Relaxed point defects in AgMg2AlSe4 (I-42m)

Each is one defect in a periodic cell, named by the atoms that it adds and removes. Nearby atoms may have rearranged, and its site needn't be the most stable one. Unless it was free, the lattice is the bulk crystal's, which may come from another functional.

Br in place of one Se atom (Ag6Al6BrMg12Se23, charge -1), relaxed in r2SCAN+rVV10:
48
Lattice="2.986 -8.958 -5.6436 2.986 8.958 -5.6436 8.958 -2.986 5.6436" pbc="T T T"
Mg 5.945 -3.046 -8.48
Mg 5.928 2.85 -8.485
Se 4.961 -0.997 -7.461
Se 10.566 -1.351 -7.054
Se 4.654 4.571 -7.069
Se 7.314 -4.644 -7.03
Br 7.546 1.499 -7.042
Al 5.958 -6.11 -5.706
Ag 8.968 -3.024 -5.725
Ag 3.013 -8.924 -5.631
Al 5.24 -0.711 -5.105
Ag 3.504 -2.416 -4.818
Se 7.367 -7.381 -4.256
Se 4.536 -4.842 -4.32
Se 10.492 -4.644 -4.265
Se 7.433 -1.367 -4.34
Se 13.232 -1.396 -4.314
Se 10.537 1.339 -4.254
Se 4.605 1.476 -4.311
Se 4.595 7.279 -4.285
Se 7.359 4.559 -4.228
Mg 5.768 -2.897 -3.086
Mg 3.066 -0.179 -3.043
Mg 5.962 -8.999 -2.888
Mg 11.864 -3.02 -2.855
Mg 8.929 -0.041 -2.822
Mg 11.873 2.921 -2.765
Mg 5.968 2.955 -2.802
Mg 8.959 5.948 -2.796
Mg 8.925 -6.001 -2.748
Se 7.494 -4.231 -1.559
Se 1.666 1.464 -1.496
Se 10.317 -1.625 -1.367
Se 7.588 1.588 -1.387
Se 10.41 -7.472 -1.276
Se 4.383 -1.608 -1.312
Se 10.313 4.337 -1.314
Al 8.976 -8.897 -0.055
Ag 11.923 0.045 -0.068
Al 3.034 -3.009 0.002
Al 8.832 -2.965 -0.046
Ag 5.99 0.007 0.02
Al 8.928 2.952 0.046
Ag 6.25 -5.737 0.139
Se 10.057 -4.382 1.386
Se 7.542 -1.59 1.421
Se 10.291 1.547 1.405
Mg 8.925 -0.024 2.928

Br in place of one Se atom (Ag6Al6BrMg12Se23, atomic moments summing to 0.4 μB), relaxed in r2SCAN+rVV10:
48
Lattice="2.986 -8.958 -5.6436 2.986 8.958 -5.6436 8.958 -2.986 5.6436" pbc="T T T"
Mg 5.932 -2.949 -8.449
Br 7.842 1.563 -7.277
Se 7.329 -4.536 -7.032
Se 4.464 -1.465 -7.001
Se 10.587 -1.435 -7.035
Se 4.624 4.53 -7.018
Al 5.971 -5.931 -5.667
Al 5.707 0.151 -5.691
Ag 8.856 -2.903 -5.589
Ag 2.971 2.987 -5.599
Al 5.984 5.922 -5.64
Ag 2.976 8.908 -5.618
Se 7.466 -7.298 -4.4
Se 4.616 -4.572 -4.25
Se 10.558 -4.541 -4.323
Se 7.245 -1.228 -4.345
Se 10.593 1.323 -4.265
Se 13.344 -1.39 -4.239
Se 7.339 4.538 -4.241
Se 4.625 7.325 -4.249
Se 4.42 1.399 -4.07
Mg 6.229 -9.023 -3.039
Mg 8.993 -5.937 -2.866
Mg 5.989 -2.896 -2.888
Mg 8.92 -0.018 -2.859
Mg 3.035 -5.986 -2.841
Mg 11.937 -2.995 -2.813
Mg 11.974 2.927 -2.824
Mg 5.92 2.97 -2.77
Mg 8.99 5.922 -2.833
Mg 2.881 -0.031 -2.691
Se 7.643 -4.269 -1.475
Se 10.292 -7.607 -1.429
Se 4.357 -1.641 -1.36
Se 10.348 -1.568 -1.399
Se 7.614 1.628 -1.417
Se 10.376 4.329 -1.4
Se 1.538 1.639 -1.314
Ag 6.046 -0.038 -0.08
Al 8.98 -9 -0.023
Ag 11.851 -6.071 0.037
Al 8.999 -2.957 -0.012
Al 8.958 3.003 -0.011
Ag 6.294 -5.707 0.215
Se 10.315 -4.372 1.398
Se 7.593 -1.624 1.381
Se 10.32 1.638 1.385
Mg 8.962 0.009 2.806

Br in place of one Se atom (Ag6Al6BrMg12Se23, atomic moments summing to 0.5 μB), relaxed in HSE06:
48
Lattice="2.986 -8.958 -5.6436 2.986 8.958 -5.6436 8.958 -2.986 5.6436" pbc="T T T"
Mg 5.933 -2.955 -8.453
Br 7.73 1.722 -7.405
Se 7.342 -4.563 -7.07
Se 10.531 -1.379 -7.058
Se 4.56 -1.382 -7.014
Se 4.605 4.554 -7.035
Al 5.98 -5.927 -5.686
Al 11.926 -0.022 -5.676
Ag 8.915 -2.98 -5.632
Ag 14.908 -3.001 -5.638
Al 5.93 0.007 -5.564
Ag 3.012 2.963 -5.597
Al 5.958 5.947 -5.644
Se 7.456 -7.292 -4.401
Se 4.621 -4.489 -4.362
Se 10.585 -4.572 -4.29
Se 13.305 -1.365 -4.259
Se 4.599 7.342 -4.258
Se 7.331 -1.424 -4.194
Se 10.569 1.314 -4.238
Se 7.303 4.581 -4.221
Se 4.501 1.339 -4.136
Mg 6.136 -8.954 -3.03
Mg 2.989 -5.843 -2.998
Mg 8.989 -5.954 -2.861
Mg 5.973 -3.008 -2.781
Mg 11.949 -2.996 -2.804
Mg 8.946 -0.061 -2.805
Mg 5.929 2.941 -2.801
Mg 11.936 2.951 -2.813
Mg 8.953 5.962 -2.82
Mg 2.92 -0.018 -2.725
Se 10.294 -7.61 -1.42
Se 7.653 -4.343 -1.397
Se 4.35 -1.64 -1.358
Se 10.365 -1.611 -1.358
Se 7.621 1.621 -1.422
Se 10.338 4.352 -1.397
Se 1.561 1.639 -1.343
Ag 11.85 -5.95 -0.064
Ag 6.047 -0.036 -0.075
Al 8.994 -2.979 0.019
Al 8.962 2.988 -0.007
Ag 6.207 -5.746 0.266
Se 10.318 -4.374 1.425
Se 7.589 -1.627 1.392
Se 10.336 1.621 1.375
Mg 8.961 0.009 2.806

Br in place of one Se atom (Ag6Al6BrMg12Se23, charge -1), relaxed in HSE06:
48
Lattice="2.986 -8.958 -5.6436 2.986 8.958 -5.6436 8.958 -2.986 5.6436" pbc="T T T"
Mg 5.945 -3.042 -8.477
Mg 5.932 2.856 -8.487
Se 4.98 -0.981 -7.461
Se 10.566 -1.35 -7.058
Br 7.536 1.482 -7.055
Se 4.655 4.573 -7.066
Se 7.31 -4.649 -7.034
Al 5.958 -6.114 -5.711
Ag 8.963 -3.027 -5.72
Ag 3.013 -8.928 -5.637
Al 5.236 -0.716 -5.093
Ag 3.481 -2.437 -4.827
Se 7.373 -7.372 -4.26
Se 4.549 -4.841 -4.316
Se 10.499 -4.644 -4.262
Se 7.431 -1.371 -4.332
Se 13.238 -1.395 -4.305
Se 10.546 1.337 -4.254
Se 4.601 1.472 -4.302
Se 4.593 7.283 -4.274
Se 7.356 4.568 -4.222
Mg 5.774 -2.897 -3.083
Mg 3.068 -0.175 -3.039
Mg 5.972 -8.994 -2.895
Mg 11.87 -3.021 -2.852
Mg 8.928 -5.997 -2.751
Mg 8.927 -0.038 -2.825
Mg 11.874 2.922 -2.762
Mg 5.967 2.952 -2.803
Mg 8.962 5.956 -2.797
Se 7.5 -4.229 -1.558
Se 1.664 1.47 -1.503
Se 10.311 -1.629 -1.374
Se 7.591 1.592 -1.384
Se 10.396 -7.486 -1.287
Se 4.377 -1.618 -1.321
Se 10.309 4.337 -1.32
Al 8.977 -8.906 -0.054
Ag 11.92 0.038 -0.06
Al 3.029 -3.005 0.007
Al 8.833 -2.964 -0.047
Ag 5.986 0.002 0.014
Al 8.931 2.955 0.045
Ag 6.24 -5.74 0.134
Se 10.056 -4.369 1.399
Se 7.55 -1.59 1.42
Se 10.29 1.554 1.407
Mg 8.927 -0.021 2.924

One Ag vacancy (Ag7Al8Mg16Se32), relaxed in r2SCAN+rVV10:
63
Lattice="-11.9441 0 0 0 -11.9441 0 17.9161 17.9161 11.2873" pbc="T T T"
Ag -5.972 -5.972 0
Ag 0 -5.972 0
Ag -5.972 0 0
Al -2.959 -8.985 0.051
Al -8.985 -2.959 0.051
Se 1.535 -1.535 1.266
Se -1.535 1.535 1.266
Se -4.367 -7.577 1.388
Se 1.621 -7.582 1.368
Se -7.577 -4.367 1.388
Se -1.621 -4.362 1.368
Se -4.362 -1.621 1.368
Se -7.582 1.621 1.368
Mg -2.983 -5.97 2.829
Mg 2.983 -5.974 2.829
Mg -5.97 -2.983 2.829
Mg 0.032 -2.944 2.754
Mg -2.944 0.032 2.754
Mg 2.944 -0.032 2.754
Mg -0.032 2.944 2.754
Mg -5.974 2.983 2.829
Se -1.383 -1.383 4.248
Se 1.383 1.383 4.248
Se -4.594 -4.594 4.282
Se 1.36 -4.583 4.25
Se 4.583 -1.36 4.25
Se -4.583 1.36 4.25
Se -1.36 4.583 4.25
Se 4.594 4.594 4.282
Ag 2.996 -2.996 5.622
Al 0 0 5.617
Al 5.972 0 5.644
Ag -2.996 2.996 5.622
Al 0 5.972 5.644
Ag 2.976 2.976 5.665
Al 5.972 5.972 5.67
Ag 8.968 8.968 5.665
Se 4.612 1.389 7.037
Se 10.566 1.378 7.005
Se 1.389 4.612 7.037
Se 7.355 4.59 7.04
Se 10.555 7.332 7.037
Se 4.59 7.355 7.04
Se 1.378 10.566 7.005
Se 7.332 10.555 7.037
Mg 5.94 3.028 8.534
Mg 11.942 2.989 8.458
Mg 3.028 5.94 8.534
Mg 8.916 6.005 8.534
Mg 6.005 8.916 8.534
Mg 11.946 8.955 8.458
Mg 2.989 11.942 8.458
Mg 8.955 11.946 8.458
Se 10.334 4.351 9.919
Se 13.554 7.593 9.919
Se 4.351 10.334 9.919
Se 10.339 10.339 9.899
Se 13.549 13.549 9.899
Se 7.593 13.554 9.919
Se 4.437 4.437 10.021
Se 7.507 7.507 10.021
Al 8.931 8.931 11.236
Al 14.957 14.957 11.236
